Relaxed structures from a DFT study of a free-standing (010) film of 6 cation layers cut from antipolar orthorhombic (Pbca) Hf0.5Zr0.5O2; indexed on a 10.0 × 5.2 × 5.1 Å cell, Hf and Zr in alternate planes, at -1.5% biaxial strain, bare

They can include metastable forms, forms that only their symmetry keeps from distorting, and reference structures, such as a clean host or a free molecule. Many lattices were held, and may come from another functional. Learned potentials proposed many of the starting structures, and made any amorphous part.

A bulk crystal (Hf0.5Zr0.5O2), relaxed in r2SCAN+rVV10 with the lattice of the film's plane held:
{"group": "Pca2_1", "cell": {"a": 9.872, "b": 4.987, "c": 5.295}, "sites": [["Hf", "4a", 0.1144, 0.494, 0.9631], ["O", "4a", 0.0247, 0.751, 0.236], ["O", "4a", 0.0249, 0.2544, 0.2609], ["O", "4a", 0.2054, 0.1107, 0.8826], ["O", "4a", 0.2082, 0.6083, 0.6236], ["Zr", "4a", 0.1152, 0.9948, 0.5338]]}

A film (12 Hf, 48 O and 12 Zr atoms), relaxed in r2SCAN+rVV10:
72
Lattice="4.9874 0 0 0 9.8724 0 0 0 29.4" pbc="T T F"
O 2.604 0.051 6.984
O 4.879 4.987 6.984
O 2.084 2.87 7.324
O 0.412 7.807 7.324
Zr 3.732 3.768 7.989
Zr 3.752 8.705 7.989
Hf 1.507 1.216 8.227
Hf 0.989 6.152 8.227
O 4.536 2.018 8.555
O 2.948 6.954 8.554
O 2.399 4.756 9.399
O 0.097 9.692 9.4
O 4.921 4.725 9.504
O 2.563 9.661 9.504
O 1.992 2.154 10.016
O 0.505 7.089 10.017
Zr 3.825 1.13 10.524
Zr 3.659 6.066 10.523
Hf 1.211 3.828 10.905
Hf 1.286 8.764 10.905
O 4.354 2.894 11.361
O 3.131 7.83 11.361
O 0.068 0.246 11.978
O 2.43 5.182 11.977
O 2.552 0.272 12.144
O 4.933 5.209 12.144
O 1.808 2.884 12.71
O 0.689 7.819 12.71
Zr 3.715 3.796 13.189
Zr 3.771 8.733 13.189
Hf 1.256 1.136 13.569
Hf 1.242 6.072 13.569
O 4.329 2.041 14.002
O 3.157 6.977 14.002
O 0.007 4.692 14.659
O 2.491 9.628 14.659
O 2.484 4.694 14.754
O 0.014 9.63 14.754
O 1.823 2.067 15.366
O 0.676 7.003 15.366
Zr 3.754 1.14 15.833
Zr 3.732 6.075 15.833
Hf 1.218 3.808 16.211
Hf 1.281 8.744 16.21
O 4.318 2.901 16.661
O 3.169 7.838 16.66
O 0.076 0.277 17.27
O 2.424 5.213 17.27
O 2.548 0.234 17.439
O 4.94 5.17 17.439
O 1.853 2.865 18.001
O 0.647 7.801 18.001
Zr 3.708 3.801 18.495
Zr 3.78 8.737 18.495
Hf 1.331 1.121 18.877
Hf 1.17 6.057 18.877
O 4.508 2.127 19.383
O 2.981 7.062 19.382
O 2.408 4.706 19.894
O 0.093 9.642 19.893
O 4.901 4.742 20.015
O 2.588 9.679 20.015
O 2.022 2.028 20.783
O 0.479 6.964 20.783
Zr 4.028 1.187 21.216
Zr 3.461 6.123 21.216
Hf 1.216 3.75 21.353
Hf 1.285 8.686 21.352
O 4.573 2.864 22.08
O 2.916 7.8 22.08
O 0.174 0.016 22.416
O 2.329 4.951 22.416

A film (12 Hf, 48 O and 12 Zr atoms), relaxed in r2SCAN+rVV10:
72
Lattice="4.9874 0 0 0 9.8724 0 0 0 29.5" pbc="T T F"
O 2.509 4.925 7.024
O 2.555 9.774 7.029
O 0.392 2.552 7.291
O 0.22 7.339 7.273
Zr 3.809 3.729 7.916
Zr 3.81 8.617 8.008
Hf 1.466 1.144 8.216
Hf 1.355 6.04 8.245
O 3.146 2.119 8.779
O 2.921 7.088 8.901
O 4.961 4.772 9.213
O 0.109 9.722 9.154
O 2.448 4.664 9.648
O 2.617 9.666 9.639
O 0.909 2.018 10.088
O 0.53 7.077 10.09
Zr 3.916 1.165 10.567
Zr 3.715 6.036 10.628
Hf 1.352 8.706 10.931
Hf 1.139 3.795 10.99
O 3.986 3.021 11.365
O 3.119 7.773 11.493
O 0.092 0.173 11.971
O 2.442 5.206 12.129
O 4.961 5.162 12.146
O 2.588 0.308 12.207
O 1.659 2.885 12.757
O 0.695 7.813 12.787
Zr 3.775 8.732 13.249
Zr 3.654 3.796 13.268
Hf 1.244 1.103 13.616
Hf 1.248 6.076 13.628
O 4.267 1.999 14.013
O 3.154 6.984 14.096
O 4.975 4.694 14.691
O 2.483 9.613 14.724
O 2.465 4.686 14.834
O 0.012 9.629 14.807
O 1.792 2.063 15.4
O 0.67 6.992 15.45
Zr 3.736 1.134 15.881
Zr 3.723 6.076 15.899
Hf 1.195 3.804 16.268
Hf 1.27 8.736 16.274
O 4.288 2.903 16.699
O 3.154 7.833 16.735
O 0.057 0.272 17.322
O 2.406 5.21 17.335
O 2.531 0.236 17.495
O 4.924 5.159 17.498
O 1.829 2.859 18.048
O 0.631 7.801 18.071
Zr 3.683 3.798 18.552
Zr 3.761 8.736 18.557
Hf 1.31 1.117 18.932
Hf 1.153 6.053 18.937
O 4.483 2.121 19.432
O 2.961 7.06 19.447
O 2.389 4.7 19.953
O 0.075 9.642 19.953
O 4.881 4.739 20.071
O 2.568 9.677 20.074
O 1.999 2.027 20.835
O 0.459 6.959 20.849
Zr 4.006 1.184 21.271
Zr 3.44 6.121 21.278
Hf 1.195 3.748 21.411
Hf 1.264 8.683 21.412
O 4.549 2.862 22.133
O 2.895 7.799 22.141
O 0.152 0.014 22.473
O 2.306 4.949 22.476

A film (12 Hf, 48 O and 12 Zr atoms), relaxed in r2SCAN+rVV10:
72
Lattice="4.9874 0 0 0 9.8724 0 0 0 29.6" pbc="T T F"
O 4.553 9.702 7.005
O 2.142 1.955 7.34
O 1.947 4.752 7.267
O 1.656 7.902 7.75
Hf 0.861 0.751 8.177
Zr 3.506 8.565 8.181
Zr 2.988 3.43 8.361
Hf 1.09 6.082 8.446
O 4.062 6.71 8.54
O 4.491 2.004 8.899
O 2.339 9.752 9.513
O 4.894 4.555 9.552
O 2.375 4.975 9.737
O 4.838 9.45 9.708
O 2.097 2.412 10.017
O 0.83 6.92 10.394
Zr 3.715 1.133 10.679
Zr 3.843 6.044 10.742
Hf 1.184 3.872 11.107
Hf 1.255 8.726 11.105
O 3.232 7.864 11.423
O 4.377 2.846 11.592
O 0.025 0.258 12.163
O 2.488 5.176 12.22
O 2.495 0.245 12.27
O 4.968 5.193 12.333
O 1.825 2.845 12.859
O 0.717 7.835 12.933
Zr 3.769 8.744 13.347
Zr 3.712 3.775 13.374
Hf 1.225 1.124 13.736
Hf 1.285 6.068 13.76
O 4.323 2.021 14.202
O 3.191 6.98 14.17
O 0.023 4.684 14.828
O 2.48 9.627 14.81
O 4.985 9.607 14.936
O 2.499 4.689 14.951
O 1.815 2.06 15.538
O 0.707 6.982 15.563
Zr 3.745 1.131 16.014
Zr 3.751 6.071 16.015
Hf 1.224 3.8 16.392
Hf 1.282 8.738 16.386
O 4.319 2.893 16.841
O 3.18 7.836 16.83
O 0.075 0.27 17.449
O 2.435 5.208 17.454
O 2.544 0.223 17.613
O 4.949 5.162 17.616
O 1.858 2.856 18.18
O 0.654 7.796 18.179
Zr 3.713 3.796 18.674
Zr 3.785 8.732 18.672
Hf 1.331 1.114 19.055
Hf 1.179 6.051 19.054
O 4.511 2.118 19.561
O 2.99 7.055 19.557
O 2.414 4.699 20.074
O 0.095 9.634 20.073
O 4.907 4.736 20.191
O 2.59 9.672 20.189
O 2.025 2.02 20.964
O 0.487 6.956 20.964
Zr 4.032 1.181 21.394
Zr 3.468 6.117 21.393
Hf 1.223 3.744 21.532
Hf 1.29 8.681 21.531
O 4.577 2.859 22.256
O 2.924 7.797 22.254
O 0.179 0.011 22.595
O 2.336 4.946 22.595

A film (12 Hf, 48 O and 12 Zr atoms), relaxed in r2SCAN+rVV10:
72
Lattice="4.9874 0 0 0 9.8724 0 0 0 29.5" pbc="T T F"
O 2.597 0.043 7.02
O 4.872 4.98 7.022
O 2.076 2.863 7.359
O 0.406 7.8 7.366
Zr 3.724 3.76 8.025
Zr 3.744 8.698 8.027
Hf 1.497 1.208 8.261
Hf 0.982 6.144 8.267
O 4.526 2.008 8.587
O 2.942 6.947 8.597
O 2.392 4.747 9.437
O 0.088 9.684 9.439
O 4.911 4.721 9.539
O 2.553 9.651 9.54
O 1.98 2.145 10.049
O 0.501 7.08 10.062
Zr 3.814 1.122 10.56
Zr 3.651 6.057 10.564
Hf 1.201 3.822 10.939
Hf 1.28 8.757 10.943
O 4.34 2.891 11.385
O 3.126 7.822 11.406
O 0.055 0.232 12.014
O 2.418 5.181 12.016
O 2.541 0.267 12.172
O 4.924 5.201 12.186
O 1.794 2.877 12.733
O 0.691 7.818 12.766
Zr 3.698 3.786 13.222
Zr 3.766 8.728 13.225
Hf 1.239 1.133 13.599
Hf 1.236 6.064 13.614
O 4.308 2.029 14.014
O 3.164 6.967 14.055
O 4.971 4.694 14.702
O 2.487 9.617 14.671
O 2.466 4.677 14.785
O 0.01 9.636 14.82
O 1.8 2.073 15.372
O 0.722 6.965 15.449
Zr 3.724 1.144 15.873
Zr 3.716 6.046 15.877
Hf 1.189 3.806 16.247
Hf 1.319 8.742 16.228
O 4.291 2.889 16.682
O 3.317 7.861 16.685
O 2.365 5.258 17.303
O 0.014 0.205 17.379
O 2.502 0.282 17.375
O 4.892 5.099 17.532
O 1.84 2.823 17.976
O 1.056 7.919 18.108
Zr 3.793 8.716 18.509
Zr 3.615 3.761 18.574
Hf 1.244 1.102 18.865
Hf 1.052 6.092 18.921
O 4.47 2.142 19.392
O 4.094 6.938 19.389
O 2.336 4.723 19.864
O 2.491 9.598 19.864
O 0.006 9.727 20.271
O 4.871 4.795 20.357
O 2.058 2.157 20.566
O 1.834 7.054 20.682
Zr 3.614 1.112 21.3
Zr 3.511 6.093 21.315
Hf 1.176 3.692 21.44
Hf 1.174 8.681 21.507
O 4.758 2.453 22.209
O 4.593 7.556 22.175
O 2.388 4.84 22.47
O 2.411 9.87 22.48
